Relaxed structures: R-3m NaHF2(11-20) on P63mc AlN(11-20)

2 cells of NaHF2(11-20) on 2 of AlN(11-20), with [1-10-1] along [0001]; the film is strained by +2.2% and −1.8% in the plane and +0.6% along its normal. The learned potential PET-MAD placed the film on the substrate, for up to three pairs of terminations. DFT then relaxed up to 6 Å on each side of the interface, with the rest of the substrate held and the rest of the film rigid, and the same atoms of each slab alone.

The interface (48 Al, 44 F, 22 H, 48 N and 22 Na atoms), relaxed in r2SCAN+rVV10:
184
Lattice="4.9718 0 0 0 10.7442 0 0 0 50.4" pbc="T T F"
N 3.107 0.896 7.406
N 0.623 4.478 7.407
N 3.107 6.269 7.406
N 0.623 9.85 7.407
Al 4.869 0.734 7.577
Al 2.385 4.64 7.574
Al 4.869 6.106 7.577
Al 2.385 10.012 7.574
N 0.591 1.79 8.927
Al 2.488 1.804 8.889
Al 0.001 3.568 8.888
N 3.077 3.582 8.925
N 0.591 7.162 8.927
Al 2.488 7.176 8.889
Al 0.001 8.94 8.888
N 3.077 8.954 8.925
N 3.063 0.905 10.482
Al 4.963 0.891 10.501
N 0.577 4.468 10.482
Al 2.478 4.482 10.5
N 3.063 6.277 10.482
Al 4.963 6.263 10.501
N 0.577 9.84 10.482
Al 2.478 9.854 10.5
N 0.582 1.79 12.035
Al 2.478 1.794 12.037
N 3.068 3.582 12.034
Al 4.963 3.579 12.036
N 0.582 7.162 12.035
Al 2.478 7.166 12.037
N 3.068 8.954 12.034
Al 4.963 8.951 12.036
N 3.066 0.895 13.583
Al 4.963 0.895 13.583
N 0.58 4.477 13.583
Al 2.478 4.477 13.583
N 3.066 6.267 13.583
Al 4.963 6.267 13.583
N 0.58 9.849 13.583
Al 2.478 9.849 13.583
N 0.58 1.791 15.134
Al 2.478 1.791 15.134
N 3.066 3.581 15.134
Al 4.963 3.581 15.134
N 0.58 7.163 15.134
Al 2.478 7.163 15.134
N 3.066 8.954 15.134
Al 4.963 8.954 15.134
N 3.066 0.895 16.685
Al 4.963 0.895 16.685
N 0.58 4.477 16.685
Al 2.478 4.477 16.685
N 3.066 6.267 16.685
Al 4.963 6.267 16.685
N 0.58 9.849 16.685
Al 2.478 9.849 16.685
N 0.58 1.791 18.235
Al 2.478 1.791 18.235
N 3.066 3.581 18.235
Al 4.963 3.581 18.235
N 0.58 7.163 18.235
Al 2.478 7.163 18.235
N 3.066 8.954 18.235
Al 4.963 8.954 18.235
N 3.071 0.894 19.784
Al 4.967 0.896 19.784
N 0.584 4.479 19.787
Al 2.482 4.475 19.789
N 3.069 6.267 19.79
Al 4.966 6.267 19.785
Al 2.479 9.847 19.788
N 0.581 9.85 19.785
N 0.593 1.796 21.336
Al 2.494 1.788 21.337
N 3.076 3.581 21.329
Al 4.971 3.586 21.339
N 0.584 7.164 21.343
Al 2.485 7.159 21.345
N 3.063 8.948 21.326
Al 4.957 8.956 21.333
N 3.083 0.866 22.882
Al 4.966 0.879 22.857
Al 2.508 4.447 22.926
N 0.609 4.489 22.897
N 3.07 6.245 22.909
Al 4.954 6.255 22.864
N 0.582 9.849 22.883
Al 2.479 9.82 22.918
N 0.646 1.832 24.38
Al 2.53 1.822 24.391
N 3.133 3.523 24.381
Al 4.949 3.594 24.402
N 0.584 7.22 24.41
Al 2.474 7.195 24.412
N 3.06 8.892 24.386
Al 4.865 9 24.398
H 0.338 1.306 25.195
H 0.18 6.693 25.183
F 0.342 9.967 25.783
F 2.985 0.983 25.852
F 0.398 4.482 25.89
F 2.831 6.395 25.951
Na 3.046 4.246 26.53
Na 2.389 9.64 26.484
Na 1.005 6.07 27.453
Na 4.336 0.709 27.63
F 1.04 2.316 27.593
F 1.103 8.201 27.737
H 2.072 2.415 27.844
H 0.017 8.673 27.818
F 3.999 9.086 27.951
F 3.226 2.712 28.091
F 4.725 5.327 29.193
H 3.626 5.682 29.215
F 2.563 6.04 29.201
F 2.373 10.729 29.2
H 1.36 0.384 29.442
Na 4.919 3.024 29.442
Na 2.477 8.428 29.428
F 0.297 0.756 29.681
Na 3.666 0.359 31.109
F 3.486 2.649 31.111
H 2.424 3.043 31.111
F 1.362 3.44 31.108
Na 1.18 5.731 31.109
F 1 8.021 31.111
H 4.91 8.415 31.111
F 3.847 8.812 31.108
H 1.181 0.357 32.8
F 0.119 0.753 32.797
Na 4.909 3.045 32.799
F 4.729 5.335 32.8
H 3.667 5.729 32.8
F 2.604 6.126 32.797
Na 2.423 8.417 32.799
F 2.244 10.707 32.8
Na 3.666 0.359 34.488
F 3.486 2.649 34.489
H 2.424 3.043 34.49
F 1.362 3.44 34.487
Na 1.18 5.731 34.488
F 1 8.021 34.489
H 4.91 8.415 34.49
F 3.847 8.812 34.487
H 1.181 0.357 36.179
F 0.119 0.753 36.176
Na 4.909 3.045 36.177
F 4.729 5.335 36.179
H 3.667 5.729 36.179
F 2.604 6.126 36.176
Na 2.423 8.417 36.177
F 2.244 10.707 36.179
Na 3.666 0.359 37.867
F 3.486 2.649 37.868
H 2.424 3.043 37.868
F 1.362 3.44 37.865
Na 1.18 5.731 37.867
F 1 8.021 37.868
H 4.91 8.415 37.868
F 3.847 8.812 37.865
H 1.187 0.358 39.605
F 0.132 0.768 39.598
Na 4.912 3.042 39.562
F 4.729 5.317 39.61
H 3.673 5.73 39.605
F 2.618 6.141 39.598
Na 2.426 8.414 39.562
F 2.243 10.689 39.61
H 2.438 3.036 41.244
H 4.924 8.408 41.244
F 3.477 2.602 41.267
F 1.397 3.474 41.25
F 0.991 7.974 41.267
F 3.883 8.846 41.25
Na 3.679 0.35 41.376
Na 1.193 5.722 41.376
Na 4.934 3.031 42.884
Na 2.448 8.403 42.884
H 1.204 0.345 43.022
F 0.217 0.895 42.992
F 4.681 5.168 43.012
H 3.69 5.717 43.022
F 2.703 6.267 42.992
F 2.195 10.54 43.012

The strained slab of R-3m NaHF2(11-20) alone (44 F, 22 H and 22 Na atoms), relaxed in r2SCAN+rVV10:
88
Lattice="4.9718 0 0 0 10.7442 0 0 0 30.24" pbc="T T F"
H 1.234 0.356 6.586
F 0.246 0.907 6.617
F 4.71 5.18 6.595
H 3.721 5.729 6.585
F 2.733 6.28 6.617
F 2.225 10.552 6.595
Na 4.962 3.043 6.724
Na 2.477 8.416 6.724
Na 3.708 0.362 8.232
Na 1.222 5.734 8.231
F 3.505 2.614 8.341
F 1.019 7.986 8.34
H 2.465 3.048 8.364
F 1.425 3.486 8.358
H 4.951 8.42 8.364
F 3.911 8.858 8.359
H 1.215 0.37 10.005
F 0.16 0.782 10.01
Na 4.939 3.054 10.047
F 4.757 5.329 9.998
H 3.701 5.742 10.004
F 2.646 6.154 10.01
Na 2.453 8.426 10.047
F 2.271 10.701 9.998
Na 3.694 0.371 11.742
F 3.515 2.661 11.743
H 2.452 3.055 11.743
F 1.39 3.452 11.74
Na 1.208 5.743 11.742
F 1.029 8.033 11.743
H 4.938 8.428 11.743
F 3.876 8.824 11.74
H 1.209 0.369 13.432
F 0.147 0.766 13.43
Na 4.937 3.057 13.431
F 4.758 5.347 13.432
H 3.695 5.741 13.432
F 2.633 6.138 13.43
Na 2.451 8.429 13.431
F 2.272 10.719 13.432
Na 3.694 0.371 15.12
F 3.515 2.661 15.121
H 2.452 3.055 15.122
F 1.39 3.452 15.119
Na 1.208 5.743 15.12
F 1.029 8.033 15.121
H 4.938 8.428 15.122
F 3.876 8.824 15.119
H 1.209 0.369 16.811
F 0.147 0.766 16.808
Na 4.937 3.057 16.81
F 4.758 5.347 16.811
H 3.695 5.741 16.811
F 2.633 6.138 16.808
Na 2.451 8.429 16.81
F 2.272 10.719 16.811
Na 3.694 0.371 18.499
F 3.515 2.661 18.5
H 2.452 3.055 18.501
F 1.39 3.452 18.498
Na 1.208 5.743 18.499
F 1.029 8.033 18.5
H 4.938 8.428 18.501
F 3.876 8.824 18.498
H 1.216 0.37 20.237
F 0.161 0.781 20.23
Na 4.941 3.054 20.194
F 4.758 5.329 20.242
H 3.702 5.742 20.237
F 2.647 6.153 20.23
Na 2.455 8.426 20.194
F 2.272 10.701 20.242
F 3.506 2.614 21.899
H 2.467 3.048 21.876
F 1.426 3.486 21.883
F 1.02 7.986 21.899
H 4.953 8.42 21.876
F 3.912 8.858 21.883
Na 3.708 0.362 22.008
Na 1.222 5.734 22.008
Na 4.962 3.043 23.516
Na 2.477 8.415 23.516
F 0.246 0.907 23.624
F 4.709 5.18 23.644
F 2.732 6.279 23.624
F 2.223 10.552 23.644
H 1.233 0.357 23.655
H 3.719 5.729 23.655
